Relaxed structures: Pmc21 AlGaN2(010) [wurtzite (10-10)] on R-3c AlF3(01-12)

3 cells of AlGaN2(010) on 2 of AlF3(01-12), with [001] along [01-1-1]; the film is strained by +1.8% and −1.8% in the plane and −0.1% along its normal. The learned potential PET-MAD placed the film on the substrate, for up to three pairs of terminations. DFT then relaxed up to 6 Å on each side of the interface, with the rest of the substrate held and the rest of the film rigid, and the same atoms of each slab alone.

The interface (48 Al, 72 F, 24 Ga and 48 N atoms), relaxed in r2SCAN+rVV10:
192
Lattice="0 4.9969 0 -9.5902 0 0 0 0 56" pbc="T T F"
F -5.279 1.122 7.063
F -0.484 1.122 7.063
F -8.072 2.048 8.444
F -3.277 2.048 8.444
F -8.485 4.502 8.389
F -3.69 4.502 8.389
Al -9.556 0.986 8.645
Al -4.761 0.986 8.645
Al -7.197 3.463 8.994
Al -2.402 3.463 8.994
F -6.164 4.879 9.107
F -1.369 4.879 9.107
F -5.74 2.482 9.156
F -0.945 2.482 9.156
F -9.123 0.884 10.499
F -4.327 0.884 10.499
F -7.738 3.39 10.638
F -2.943 3.39 10.638
F -6.238 1.811 11.94
F -1.443 1.811 11.94
F -5.755 4.304 11.936
F -0.96 4.304 11.936
Al -9.583 0.793 12.259
Al -4.788 0.793 12.259
Al -7.188 3.288 12.338
Al -2.393 3.288 12.338
F -8.634 2.273 12.656
F -3.839 2.273 12.656
F -8.149 4.771 12.656
F -3.354 4.771 12.656
F -5.28 0.692 14.035
F -0.484 0.692 14.035
F -6.708 3.191 14.035
F -1.913 3.191 14.035
F -8.149 1.61 15.414
F -3.354 1.61 15.414
F -8.634 4.108 15.414
F -3.839 4.108 15.414
Al -4.795 0.593 15.763
Al 0 0.593 15.763
Al -7.193 3.092 15.763
Al -2.398 3.092 15.763
F -5.752 2.075 16.113
F -0.957 2.075 16.113
F -6.236 4.573 16.113
F -1.441 4.573 16.113
F -9.106 0.494 17.492
F -4.311 0.494 17.492
F -7.677 2.993 17.492
F -2.882 2.993 17.492
F -6.236 1.412 18.871
F -1.441 1.412 18.871
F -5.752 3.911 18.871
F -0.957 3.911 18.871
Al -4.795 0.395 19.221
Al 0 0.395 19.221
Al -7.193 2.894 19.221
Al -2.398 2.894 19.221
F -8.634 1.877 19.57
F -3.839 1.877 19.57
F -8.149 4.376 19.57
F -3.354 4.376 19.57
F -5.28 0.297 20.949
F -0.484 0.297 20.949
F -6.708 2.795 20.949
F -1.913 2.795 20.949
F -3.362 1.233 22.319
F -3.848 3.69 22.334
F -8.146 1.208 22.358
F -8.65 3.707 22.353
Al -4.8 0.197 22.626
Al -7.217 2.696 22.681
Al -2.376 2.699 22.668
Al -9.585 0.195 22.785
F -5.761 1.675 23.044
F -0.945 1.705 23.031
F -6.23 4.171 23.037
F -1.476 4.192 23.039
F -4.24 0.105 24.309
F -7.757 2.601 24.418
F -9.183 0.102 24.495
F -2.777 2.579 24.46
F -5.837 3.581 25.647
F -6.321 0.97 25.683
Al -4.86 0.02 25.922
Al -7.227 2.502 26.1
F -1.391 1.042 26.162
Al -2.477 2.498 26.196
F -1.031 3.612 26.251
F -3.984 1.453 26.393
F -3.57 3.958 26.457
F -8.17 3.957 26.631
F -8.599 1.495 26.7
Al -0.029 0.022 26.832
F -6.406 2.381 27.643
F -2.373 2.382 27.904
N -0.014 4.965 28.864
N -6.331 4.974 29.202
N -3.166 4.967 29.302
Ga -6.327 3.147 29.377
Ga -9.579 3.161 29.439
Ga -3.139 3.151 29.482
Al -7.926 0.529 29.894
Al -4.758 0.516 30.017
Al -1.59 0.539 29.978
N -7.986 2.405 30.077
N -4.752 2.389 30.142
N -1.496 2.396 30.226
N -7.987 4.913 31.753
N -1.515 4.91 31.821
Al -7.953 3.033 31.898
Al -4.755 3.034 31.92
N -4.764 4.907 31.865
Al -1.533 3.041 31.973
Ga -6.369 0.519 32.738
Ga -3.149 0.521 32.744
N -6.365 2.476 32.733
N -3.148 2.478 32.749
Ga -9.535 0.532 32.758
N -9.523 2.478 32.764
Ga -9.543 3.036 34.602
Ga -6.346 3.036 34.602
Ga -3.149 3.036 34.602
N -9.542 4.986 34.637
N -6.346 4.986 34.637
N -3.149 4.986 34.637
Al -7.944 0.537 35.496
Al -4.747 0.537 35.496
Al -1.551 0.537 35.496
N -7.944 2.415 35.528
N -4.747 2.415 35.528
N -1.551 2.415 35.528
Al -7.944 3.035 37.304
Al -4.747 3.035 37.304
Al -1.551 3.035 37.304
N -7.944 4.914 37.272
N -4.747 4.914 37.272
N -1.551 4.914 37.272
Ga -9.543 0.538 38.198
Ga -6.346 0.538 38.198
Ga -3.149 0.538 38.198
N -9.543 2.488 38.163
N -6.346 2.488 38.163
N -3.149 2.488 38.163
Ga -9.543 3.036 40.033
Ga -6.346 3.036 40.033
Ga -3.149 3.036 40.033
N -9.542 4.986 40.068
N -6.346 4.986 40.068
N -3.149 4.986 40.068
Al -7.944 0.537 40.928
Al -4.747 0.537 40.928
Al -1.551 0.537 40.928
N -7.944 2.415 40.959
N -4.747 2.415 40.959
N -1.551 2.415 40.959
Al -7.944 3.035 42.736
Al -4.747 3.035 42.736
Al -1.551 3.035 42.736
N -7.944 4.914 42.704
N -4.747 4.914 42.704
N -1.551 4.914 42.704
Ga -9.543 0.538 43.63
Ga -6.346 0.538 43.63
Ga -3.149 0.538 43.63
N -9.543 2.488 43.595
N -6.346 2.488 43.595
N -3.149 2.488 43.595
Ga -9.542 3.02 45.474
Ga -6.346 3.02 45.474
Ga -3.149 3.02 45.474
N -9.543 4.977 45.497
N -6.346 4.977 45.497
N -3.149 4.977 45.497
Al -7.944 0.548 46.309
Al -4.747 0.548 46.309
Al -1.55 0.548 46.309
N -7.944 2.422 46.389
N -4.747 2.422 46.389
N -1.55 2.422 46.389
N -7.944 4.903 48.132
N -4.747 4.903 48.132
N -1.55 4.903 48.132
Al -7.943 3.026 48.236
Al -4.746 3.026 48.236
Al -1.55 3.026 48.236
Ga -9.542 0.696 48.782
Ga -6.345 0.696 48.782
Ga -3.149 0.696 48.782
N -9.542 2.495 48.987
N -6.346 2.495 48.987
N -3.149 2.495 48.987

The strained slab of Pmc21 AlGaN2(010) [wurtzite (10-10)] alone (24 Al, 24 Ga and 48 N atoms), relaxed in r2SCAN+rVV10:
96
Lattice="0 4.9969 0 -9.5902 0 0 0 0 33.6" pbc="T T F"
N -9.527 4.981 6.932
N -6.331 4.981 6.933
N -3.134 4.981 6.933
Ga -9.527 3.183 7.122
Ga -6.331 3.183 7.122
Ga -3.134 3.183 7.122
Al -7.929 0.519 7.674
Al -4.732 0.519 7.674
Al -1.536 0.519 7.674
N -7.929 2.398 7.782
N -4.732 2.398 7.781
N -1.536 2.398 7.781
N -7.929 4.921 9.532
N -4.732 4.92 9.532
N -1.536 4.92 9.532
Al -7.929 3.047 9.601
Al -4.733 3.047 9.601
Al -1.536 3.047 9.601
Ga -9.528 0.526 10.44
Ga -6.331 0.526 10.44
Ga -3.134 0.526 10.44
N -9.528 2.482 10.419
N -6.331 2.482 10.419
N -3.134 2.482 10.419
Ga -9.528 3.038 12.286
Ga -6.331 3.038 12.286
Ga -3.135 3.038 12.286
N -9.528 4.987 12.321
N -6.331 4.987 12.321
N -3.134 4.987 12.321
Al -7.929 0.538 13.181
Al -4.733 0.538 13.181
Al -1.536 0.538 13.181
N -7.93 2.417 13.212
N -4.733 2.417 13.212
N -1.536 2.417 13.212
Al -7.93 3.037 14.989
Al -4.733 3.037 14.989
Al -1.536 3.037 14.989
N -7.93 4.915 14.957
N -4.733 4.915 14.957
N -1.536 4.915 14.957
N -9.528 2.489 15.848
N -6.331 2.489 15.848
N -3.134 2.489 15.848
Ga -9.528 0.539 15.883
Ga -6.331 0.539 15.883
Ga -3.135 0.539 15.883
Ga -9.528 3.038 17.718
Ga -6.331 3.038 17.718
Ga -3.135 3.038 17.718
N -9.528 4.987 17.753
N -6.331 4.987 17.753
N -3.134 4.987 17.753
Al -7.929 0.538 18.613
Al -4.733 0.538 18.613
Al -1.536 0.538 18.613
N -7.93 2.417 18.644
N -4.733 2.417 18.644
N -1.536 2.417 18.644
Al -7.93 3.037 20.42
Al -4.733 3.037 20.42
Al -1.536 3.037 20.42
N -7.93 4.915 20.389
N -4.733 4.915 20.389
N -1.536 4.915 20.389
Ga -9.528 0.539 21.315
Ga -6.331 0.539 21.315
Ga -3.135 0.539 21.315
N -9.528 2.489 21.28
N -6.331 2.489 21.28
N -3.134 2.489 21.28
Ga -9.528 3.021 23.159
Ga -6.331 3.021 23.159
Ga -3.134 3.021 23.159
N -9.528 4.978 23.182
N -6.331 4.978 23.182
N -3.135 4.978 23.182
Al -7.929 0.549 23.994
Al -4.733 0.549 23.994
Al -1.536 0.549 23.994
N -7.929 2.423 24.073
N -4.732 2.423 24.073
N -1.536 2.423 24.073
N -7.929 4.904 25.817
N -4.732 4.904 25.817
N -1.536 4.904 25.817
Al -7.928 3.027 25.921
Al -4.732 3.027 25.921
Al -1.535 3.027 25.921
Ga -9.528 0.697 26.467
Ga -6.331 0.697 26.467
Ga -3.134 0.697 26.467
N -9.528 2.496 26.671
N -6.331 2.496 26.671
N -3.134 2.496 26.671
